Relaxed crystal structures

Co5ZnGeSi (Pmmn), relaxed in r2SCAN:
{"group": "Pmmn", "origin": 2, "cell": {"a": 3.987, "b": 5.608, "c": 7.975}, "sites": [["Ge", "2a", 0.25, 0.25, 0.1221], ["Si", "2a", 0.25, 0.25, 0.6258], ["Zn", "2b", 0.25, 0.75, 0.1257], ["Co", "2b", 0.25, 0.75, 0.6178], ["Co", "4e", 0.25, -0.0022, 0.8644], ["Co", "4e", 0.25, 0.0049, 0.3817]]}

Co6GeSi (P-3m1), relaxed in r2SCAN:
{"group": "P-3m1", "cell": {"a": 4.977, "c": 8.199}, "sites": [["Ge", "2d", "1/3", "2/3", 0.121], ["Si", "2d", "1/3", "2/3", 0.6272], ["Co", "6i", 0.8332, 0.1668, 0.1323], ["Co", "6i", 0.8309, 0.1691, 0.6199]]}

Co5NiGeSi (P21/m), relaxed in r2SCAN:
{"group": "P2_1/m", "cell": {"a": 5.512, "b": 3.997, "c": 8.016, "beta": 89.75}, "sites": [["Ge", "2e", 0.2382, 0.25, 0.1237], ["Si", "2e", 0.2508, 0.25, 0.6177], ["Co", "2e", 0.7411, 0.25, 0.1237], ["Co", "2e", 0.7437, 0.25, 0.6185], ["Ni", "2e", 0.0064, 0.25, 0.859], ["Co", "2e", 0.4983, 0.25, 0.8723], ["Co", "2e", 0.9964, 0.25, 0.3758], ["Co", "2e", 0.5011, 0.25, 0.374]]}

MnCo5GeSi (Pmmn), relaxed in r2SCAN:
{"group": "Pmmn", "origin": 2, "cell": {"a": 3.98, "b": 5.632, "c": 7.972}, "sites": [["Ge", "2a", 0.25, 0.25, 0.129], ["Si", "2a", 0.25, 0.25, 0.6196], ["Co", "2b", 0.25, 0.75, 0.1233], ["Mn", "2b", 0.25, 0.75, 0.6245], ["Co", "4e", 0.25, 0.0082, 0.8743], ["Co", "4e", 0.25, 0.9919, 0.3737]]}

Co5NiGeSi (Pmmn), relaxed in r2SCAN:
{"group": "Pmmn", "origin": 2, "cell": {"a": 3.947, "b": 5.606, "c": 7.916}, "sites": [["Ge", "2a", 0.25, 0.25, 0.1238], ["Si", "2a", 0.25, 0.25, 0.6266], ["Co", "2b", 0.25, 0.75, 0.128], ["Ni", "2b", 0.25, 0.75, 0.6237], ["Co", "4e", 0.25, 0.0018, 0.8701], ["Co", "4e", 0.25, -0.0012, 0.3806]]}

Co15Ge2Si3 (Immm), relaxed in r2SCAN:
{"group": "Immm", "cell": {"a": 3.944, "b": 5.593, "c": 19.746}, "sites": [["Si", "2a", 0, 0, 0], ["Co", "2d", 0.5, 0, 0.5], ["Co", "4h", 0, 0.2484, 0.5], ["Si", "4i", 0, 0, 0.3996], ["Co", "4j", 0.5, 0, 0.0982], ["Co", "8l", 0, 0.2521, 0.0977], ["Ge", "4i", 0, 0, 0.1998], ["Co", "4j", 0.5, 0, 0.3013], ["Co", "8l", 0, 0.2481, 0.3018]]}

Co15Ge2Si3 (I4/mmm), relaxed in r2SCAN:
{"group": "I4/mmm", "cell": {"a": 3.943, "c": 28.063}, "sites": [["Si", "2a", 0, 0, 0], ["Ge", "4e", 0, 0, 0.3993], ["Si", "4e", 0, 0, 0.2005], ["Co", "2b", 0, 0, 0.5], ["Co", "4e", 0, 0, 0.1006], ["Co", "4e", 0, 0, 0.2988], ["Co", "8g", 0, 0.5, 0.049], ["Co", "8g", 0, 0.5, 0.152], ["Co", "4d", 0, 0.5, 0.25]]}

Co15Ge2Si3 (P4/mmm), relaxed in r2SCAN:
{"group": "P4/mmm", "cell": {"a": 3.949, "c": 14.279}, "sites": [["Si", "1c", 0.5, 0.5, 0], ["Ge", "2h", 0.5, 0.5, 0.2011], ["Si", "2h", 0.5, 0.5, 0.403], ["Co", "1a", 0, 0, 0], ["Co", "2g", 0, 0, 0.2011], ["Co", "2g", 0, 0, 0.4012], ["Co", "4i", 0, 0.5, 0.0967], ["Co", "4i", 0, 0.5, 0.3054], ["Co", "2e", 0, 0.5, 0.5]]}

Co6GeSi (I41/amd), relaxed in r2SCAN:
{"group": "I4_1/amd", "origin": 1, "cell": {"a": 5.606, "c": 11.187}, "sites": [["Ge", "4a", 0, 0, 0], ["Si", "4b", 0, 0, 0.5], ["Co", "8e", 0, 0, 0.2499], ["Co", "16f", 0.2555, 0.25, 0.125]]}

Co6GeSi (R-3m), relaxed in r2SCAN:
{"group": "R-3m", "cell": {"a": 3.956, "c": 19.411}, "sites": [["Ge", "3a", 0, 0, 0], ["Si", "3b", 0, 0, 0.5], ["Co", "6c", 0, 0, 0.1265], ["Co", "6c", 0, 0, 0.2489], ["Co", "6c", 0, 0, 0.3768]]}
